Relaxed structures from a DFT study of O3 adsorbed on Ni(111)

They can include metastable forms and reference structures, such as a clean host or a free molecule. Learned potentials proposed many of the starting structures, and made any amorphous part.

A slab (Ni64O3, net moment 38.8 μB), relaxed in rev-vdW-DF2 with the first 32 atoms held:
67
Lattice="9.8909 0 0 -4.9455 8.5658 0 0 0 22.5" pbc="T T F"
Ni 0 0 6
Ni 2.473 0 6
Ni 4.946 0 6
Ni 7.418 0 6
Ni -1.236 2.141 6
Ni 1.236 2.141 6
Ni 3.709 2.141 6
Ni 6.182 2.141 6
Ni -2.473 4.283 6
Ni 0 4.283 6
Ni 2.473 4.283 6
Ni 4.946 4.283 6
Ni -3.709 6.424 6
Ni -1.236 6.424 6
Ni 1.236 6.424 6
Ni 3.709 6.424 6
Ni 0 1.428 8.019
Ni 2.473 1.428 8.019
Ni 4.946 1.428 8.019
Ni 7.418 1.428 8.019
Ni -1.236 3.569 8.019
Ni 1.236 3.569 8.019
Ni 3.709 3.569 8.019
Ni 6.182 3.569 8.019
Ni -2.473 5.71 8.019
Ni 0 5.71 8.019
Ni 2.473 5.71 8.019
Ni 4.946 5.71 8.019
Ni -3.709 7.852 8.019
Ni -1.236 7.852 8.019
Ni 1.236 7.852 8.019
Ni 3.709 7.852 8.019
Ni 1.226 0.702 10.034
Ni 3.713 0.708 10.01
Ni 6.188 0.721 10.023
Ni 8.659 0.708 10.025
Ni -0.001 2.853 10.012
Ni 2.478 2.854 10.019
Ni 4.952 2.86 10.017
Ni 1.238 4.995 10.012
Ni 3.722 5.001 10.049
Ni -0.006 7.128 10.027
Ni 2.481 7.13 10.023
Ni 4.96 7.127 10.043
Ni 7.417 2.869 10.054
Ni -1.251 4.986 10.051
Ni 6.187 5.005 10.082
Ni -2.481 7.122 10.052
Ni 2.502 0.049 11.995
Ni 7.389 0.003 11.992
Ni -1.193 2.128 11.996
Ni 1.244 2.147 12.013
Ni 3.672 2.115 12.004
Ni 0.05 4.25 12.004
Ni 2.461 4.27 12.01
Ni 1.247 6.408 11.999
Ni 0.007 8.554 11.995
Ni -0.004 0.057 12.101
Ni 6.18 2.067 12.074
Ni 4.887 4.245 12.089
Ni -1.157 6.446 12.066
Ni 3.672 6.392 12.091
Ni -2.429 4.24 12.267
Ni -3.693 6.494 12.371
O 6.067 3.442 13.216
O -2.28 5.778 13.275
O 4.765 7.24 13.254

A slab (Ni64O3, net moment 40.3 μB), relaxed in rev-vdW-DF2 with the first 32 atoms held:
67
Lattice="9.8909 0 0 -4.9455 8.5658 0 0 0 22.5" pbc="T T F"
Ni 0 0 6
Ni 2.473 0 6
Ni 4.946 0 6
Ni 7.418 0 6
Ni -1.236 2.141 6
Ni 1.236 2.141 6
Ni 3.709 2.141 6
Ni 6.182 2.141 6
Ni -2.473 4.283 6
Ni 0 4.283 6
Ni 2.473 4.283 6
Ni 4.946 4.283 6
Ni -3.709 6.424 6
Ni -1.236 6.424 6
Ni 1.236 6.424 6
Ni 3.709 6.424 6
Ni 0 1.428 8.019
Ni 2.473 1.428 8.019
Ni 4.946 1.428 8.019
Ni 7.418 1.428 8.019
Ni -1.236 3.569 8.019
Ni 1.236 3.569 8.019
Ni 3.709 3.569 8.019
Ni 6.182 3.569 8.019
Ni -2.473 5.71 8.019
Ni 0 5.71 8.019
Ni 2.473 5.71 8.019
Ni 4.946 5.71 8.019
Ni -3.709 7.852 8.019
Ni -1.236 7.852 8.019
Ni 1.236 7.852 8.019
Ni 3.709 7.852 8.019
Ni 1.235 0.702 10.037
Ni 3.712 0.724 10.038
Ni 6.185 0.709 10.016
Ni 8.669 0.704 10.042
Ni 0.006 2.855 10.023
Ni 2.481 2.854 10.036
Ni 4.948 2.856 10.029
Ni 7.423 2.854 10.021
Ni -1.231 4.995 10.022
Ni 1.253 4.988 10.045
Ni -2.478 7.129 10.037
Ni 0.003 7.136 10.021
Ni 2.483 7.129 10.035
Ni 4.952 7.131 10.026
Ni 3.716 5.001 10.051
Ni 6.178 4.998 10.057
Ni 2.512 0.006 12.002
Ni 7.389 0.013 12.006
Ni -1.231 2.149 12.022
Ni 1.202 2.127 12.011
Ni 6.233 2.111 12.008
Ni -2.444 4.27 12.019
Ni 0 4.281 12.021
Ni -1.217 6.415 12.022
Ni 1.221 6.422 12.017
Ni 0.009 8.555 12.015
Ni 0.003 0.032 12.101
Ni 3.717 2.096 12.117
Ni 2.439 4.292 12.119
Ni 4.995 4.252 12.094
Ni -3.659 6.402 12.094
Ni 3.675 6.455 12.077
O 3.718 3.561 13.199
O 4.963 7.134 13.373
O 4.952 7.136 14.697

A slab (Ni64O3, net moment 40.2 μB), relaxed in rev-vdW-DF2 with the first 32 atoms held:
67
Lattice="9.8909 0 0 -4.9455 8.5658 0 0 0 22.5" pbc="T T F"
Ni 0 0 6
Ni 2.473 0 6
Ni 4.946 0 6
Ni 7.418 0 6
Ni -1.236 2.141 6
Ni 1.236 2.141 6
Ni 3.709 2.141 6
Ni 6.182 2.141 6
Ni -2.473 4.283 6
Ni 0 4.283 6
Ni 2.473 4.283 6
Ni 4.946 4.283 6
Ni -3.709 6.424 6
Ni -1.236 6.424 6
Ni 1.236 6.424 6
Ni 3.709 6.424 6
Ni 0 1.428 8.019
Ni 2.473 1.428 8.019
Ni 4.946 1.428 8.019
Ni 7.418 1.428 8.019
Ni -1.236 3.569 8.019
Ni 1.236 3.569 8.019
Ni 3.709 3.569 8.019
Ni 6.182 3.569 8.019
Ni -2.473 5.71 8.019
Ni 0 5.71 8.019
Ni 2.473 5.71 8.019
Ni 4.946 5.71 8.019
Ni -3.709 7.852 8.019
Ni -1.236 7.852 8.019
Ni 1.236 7.852 8.019
Ni 3.709 7.852 8.019
Ni 1.247 0.699 10.026
Ni 6.176 0.715 10.025
Ni 8.654 0.708 10.034
Ni 0.011 2.845 10.016
Ni 2.482 2.843 10.018
Ni 4.942 2.861 10.026
Ni 7.423 2.856 10.023
Ni -1.233 4.996 10.023
Ni 1.239 4.987 10.008
Ni 3.705 5.014 10.049
Ni 6.18 4.999 10.03
Ni -2.474 7.133 10.031
Ni 2.472 7.145 10.045
Ni 3.739 0.69 10.069
Ni 0.011 7.132 10.059
Ni 4.924 7.126 10.066
Ni 0.025 0.018 12.021
Ni 7.452 0.119 12.03
Ni 1.246 2.126 12.021
Ni 3.714 2.137 12.025
Ni -1.211 2.176 12.011
Ni 6.172 2.219 12.002
Ni 2.475 4.216 12
Ni -2.476 4.301 12.027
Ni -0.017 4.255 12.006
Ni 4.941 4.303 12.027
Ni 1.209 6.325 12.023
Ni -1.259 6.414 12.021
Ni 6.164 6.43 12.036
Ni -2.455 8.559 12.035
Ni 3.679 6.463 12.177
Ni 0.028 8.554 12.168
O 6.365 0.029 13.571
O 2.284 6.343 13.579
O 1.838 7.46 14.428

A slab (Ni64O3, net moment 39.9 μB), relaxed in rev-vdW-DF2 with the first 32 atoms held:
67
Lattice="9.8909 0 0 -4.9455 8.5658 0 0 0 22.5" pbc="T T F"
Ni 0 0 6
Ni 2.473 0 6
Ni 4.946 0 6
Ni 7.418 0 6
Ni -1.236 2.141 6
Ni 1.236 2.141 6
Ni 3.709 2.141 6
Ni 6.182 2.141 6
Ni -2.473 4.283 6
Ni 0 4.283 6
Ni 2.473 4.283 6
Ni 4.946 4.283 6
Ni -3.709 6.424 6
Ni -1.236 6.424 6
Ni 1.236 6.424 6
Ni 3.709 6.424 6
Ni 0 1.428 8.019
Ni 2.473 1.428 8.019
Ni 4.946 1.428 8.019
Ni 7.418 1.428 8.019
Ni -1.236 3.569 8.019
Ni 1.236 3.569 8.019
Ni 3.709 3.569 8.019
Ni 6.182 3.569 8.019
Ni -2.473 5.71 8.019
Ni 0 5.71 8.019
Ni 2.473 5.71 8.019
Ni 4.946 5.71 8.019
Ni -3.709 7.852 8.019
Ni -1.236 7.852 8.019
Ni 1.236 7.852 8.019
Ni 3.709 7.852 8.019
Ni 1.242 0.705 10.018
Ni 6.174 0.706 10.024
Ni 8.665 0.701 10.029
Ni 0.001 2.852 10.008
Ni 2.479 2.851 10.017
Ni 4.949 2.858 10.026
Ni 7.422 2.857 10.025
Ni -1.246 4.996 10.043
Ni 1.241 5.006 10.038
Ni 3.725 4.989 10.031
Ni 6.186 5.008 10.04
Ni -0.004 7.133 10.008
Ni 2.468 7.13 10.026
Ni 3.712 0.698 10.051
Ni -2.477 7.126 10.076
Ni 4.961 7.132 10.058
Ni 7.45 0.014 11.994
Ni -1.232 2.14 12.002
Ni 3.706 2.149 12.005
Ni 6.187 2.103 11.997
Ni 1.239 2.193 12.003
Ni 0.009 4.236 11.999
Ni 2.474 4.276 12.015
Ni 3.662 6.412 11.997
Ni 4.953 0.037 12.108
Ni 9.854 0.038 12.092
Ni 2.471 0.063 12.083
Ni -2.433 4.24 12.092
Ni 4.904 4.247 12.102
Ni -1.196 6.392 12.085
Ni 1.277 6.4 12.126
Ni 6.167 6.415 12.343
O 0.022 7.154 13.217
O -3.723 8.01 13.246
O 6.186 4.809 13.253

A slab (Ni64O3, net moment 40 μB), relaxed in rev-vdW-DF2 with the first 32 atoms held:
67
Lattice="9.8909 0 0 -4.9455 8.5658 0 0 0 22.5" pbc="T T F"
Ni 0 0 6
Ni 2.473 0 6
Ni 4.946 0 6
Ni 7.418 0 6
Ni -1.236 2.141 6
Ni 1.236 2.141 6
Ni 3.709 2.141 6
Ni 6.182 2.141 6
Ni -2.473 4.283 6
Ni 0 4.283 6
Ni 2.473 4.283 6
Ni 4.946 4.283 6
Ni -3.709 6.424 6
Ni -1.236 6.424 6
Ni 1.236 6.424 6
Ni 3.709 6.424 6
Ni 0 1.428 8.019
Ni 2.473 1.428 8.019
Ni 4.946 1.428 8.019
Ni 7.418 1.428 8.019
Ni -1.236 3.569 8.019
Ni 1.236 3.569 8.019
Ni 3.709 3.569 8.019
Ni 6.182 3.569 8.019
Ni -2.473 5.71 8.019
Ni 0 5.71 8.019
Ni 2.473 5.71 8.019
Ni 4.946 5.71 8.019
Ni -3.709 7.852 8.019
Ni -1.236 7.852 8.019
Ni 1.236 7.852 8.019
Ni 3.709 7.852 8.019
Ni 1.242 0.711 10.023
Ni 3.72 0.704 10.037
Ni 6.184 0.709 10.015
Ni 8.654 0.702 10.035
Ni 0.006 2.85 10.014
Ni 4.955 2.845 10.037
Ni 7.413 2.846 10.043
Ni 2.479 2.87 10.042
Ni -1.231 4.996 10.021
Ni 1.244 4.998 10.024
Ni 3.711 4.995 10.034
Ni 6.187 4.995 10.021
Ni -2.467 7.138 10.02
Ni 2.477 7.139 10.049
Ni 4.935 7.126 10.049
Ni 0.018 7.137 10.063
Ni 1.239 2.127 12.017
Ni 3.681 2.147 12.008
Ni -1.19 2.154 12.009
Ni -2.466 4.284 12.022
Ni -0.033 4.258 12
Ni 4.99 4.268 12.002
Ni -3.689 6.42 12.024
Ni -1.254 6.414 12.019
Ni -4.921 8.564 12.021
Ni -2.477 8.556 12.019
Ni 7.464 0.021 12.097
Ni 6.189 2.174 12.128
Ni 2.478 4.234 12.097
Ni 1.2 6.389 12.079
Ni 3.769 6.438 12.098
Ni -0.035 8.545 12.119
O 6.18 0.704 13.21
O 2.492 5.695 13.344
O 2.459 5.689 14.671
